Relaxed structures: F-43m AlP(110) on Cmcm La3TaO7(001)

2 cells of AlP(110) on 1 of La3TaO7(001), with [1-12] along [1-10]; the film is strained by +2.2% and −2.6% in the plane and −0.2% along its normal. The learned potential PET-MAD placed the film on the substrate, for up to three pairs of terminations. DFT then relaxed up to 6 Å on each side of the interface, with the rest of the substrate held and the rest of the film rigid, and the same atoms of each slab alone.

The strained slab of F-43m AlP(110) alone (20 Al and 20 P atoms), relaxed in r2SCAN+rVV10:
40
Lattice="6.7355 0 0 2.5273 6.2433 0 0 0 30.72" pbc="T T F"
P 1.51 1.06 6.516
P 6.141 4.181 6.516
Al 3.518 0.142 7.139
Al 1.414 3.265 7.139
Al 0.492 0.372 8.531
Al 5.123 3.494 8.531
P 4.999 1.14 8.631
P 2.895 4.261 8.631
P 1.605 1.122 10.524
P 6.237 4.244 10.525
Al 3.84 0.359 10.565
Al 1.736 3.481 10.565
Al 0.483 0.366 12.473
P 4.994 1.136 12.473
Al 5.114 3.488 12.473
P 2.89 4.257 12.473
Al 3.85 0.366 14.4
P 1.626 1.136 14.399
Al 1.746 3.488 14.4
P 6.258 4.257 14.399
Al 0.483 0.366 16.327
P 4.994 1.136 16.326
Al 5.114 3.488 16.327
P 2.89 4.257 16.326
Al 3.85 0.366 18.254
P 1.626 1.136 18.253
Al 1.746 3.488 18.254
P 6.258 4.257 18.253
Al 0.471 0.356 20.154
P 4.976 1.122 20.193
Al 5.102 3.477 20.154
P 2.872 4.244 20.193
P 1.627 1.131 22.084
P 6.259 4.253 22.084
Al 3.853 0.361 22.178
Al 1.749 3.483 22.178
Al 0.139 0.133 23.569
Al 4.77 3.255 23.569
P 4.875 1.054 24.193
P 2.771 4.176 24.193

The interface (20 Al, 15 La, 35 O, 20 P and 5 Ta atoms), relaxed in r2SCAN+rVV10:
95
Lattice="6.7355 0 0 2.5273 6.2433 0 0 0 50.4" pbc="T T F"
O 4.205 1.31 6.678
O 6.467 2.835 6.688
La 2.646 6.072 6.98
Ta 4.634 3.112 7.09
O 2.695 3.694 7.105
O 4.831 5.125 7.112
La 3.385 0.312 8.701
La 7.707 3.225 8.702
O 1.088 0.894 8.778
O 8.033 5.574 8.772
O 4.884 2.718 8.898
O 2.713 3.517 10.543
O 4.992 5.045 10.538
Ta 4.653 3.091 10.842
La 2.553 6.205 10.789
O 4.268 1.169 11.046
O 6.578 2.725 11.04
O 1.31 0.651 12.729
La 1.688 2.955 12.729
O 4.358 3.527 12.729
O 8.168 5.273 12.729
La 5.89 5.787 12.729
O 4.259 1.185 14.399
O 6.566 2.741 14.399
La 0 0 14.666
Ta 4.631 3.122 14.666
O 2.697 3.503 14.932
O 5.004 5.058 14.932
La 3.373 0.456 16.603
O 1.095 0.97 16.603
O 4.904 2.717 16.603
La 7.574 3.288 16.603
O 7.953 5.592 16.603
O 2.697 3.503 18.273
O 5.004 5.058 18.273
La 0 0 18.54
Ta 4.631 3.122 18.54
O 4.259 1.185 18.807
O 6.566 2.741 18.807
O 1.327 0.68 20.429
O 8.186 5.259 20.442
La 5.889 5.755 20.443
La 1.723 2.949 20.479
O 4.339 3.532 20.494
O 4.369 1.223 22.028
O 6.549 2.743 22.14
La 6.612 0.123 22.351
Ta 4.651 3.164 22.468
O 4.668 5.127 22.561
O 2.715 2.981 22.86
O 7.472 5.296 23.497
La 3.254 0.493 24.016
O 5.132 3.008 24.425
La 7.577 3.272 24.359
O 0.935 0.742 24.672
Al 0.322 0.048 26.209
Al 4.747 2.88 26.226
P 4.815 0.591 26.429
P 2.769 3.956 26.384
P 6.105 3.766 28.054
P 1.498 0.754 28.162
Al 1.633 3.105 28.243
Al 6.196 6.114 28.282
Al 4.986 3.024 30.067
Al 2.879 6.187 30.091
P 4.852 0.674 30.151
P 2.773 3.837 30.156
P 1.482 0.685 32.042
Al 1.602 3.037 32.042
P 6.113 3.806 32.042
Al 6.233 6.158 32.042
P 4.85 0.685 33.969
Al 4.97 3.037 33.969
P 2.746 3.806 33.969
Al 2.865 6.158 33.969
P 1.482 0.685 35.896
Al 1.602 3.037 35.896
P 6.113 3.806 35.896
Al 6.233 6.158 35.896
P 4.85 0.685 37.823
Al 4.97 3.037 37.823
P 2.746 3.806 37.823
Al 2.865 6.158 37.823
Al 1.59 3.026 39.723
Al 6.222 6.148 39.723
P 1.464 0.671 39.763
P 6.096 3.793 39.763
P 4.851 0.68 41.653
Al 4.972 3.031 41.747
P 2.747 3.802 41.653
Al 2.868 6.153 41.747
Al 1.258 2.804 43.138
Al 5.889 5.925 43.138
P 1.363 0.603 43.762
P 5.994 3.724 43.762
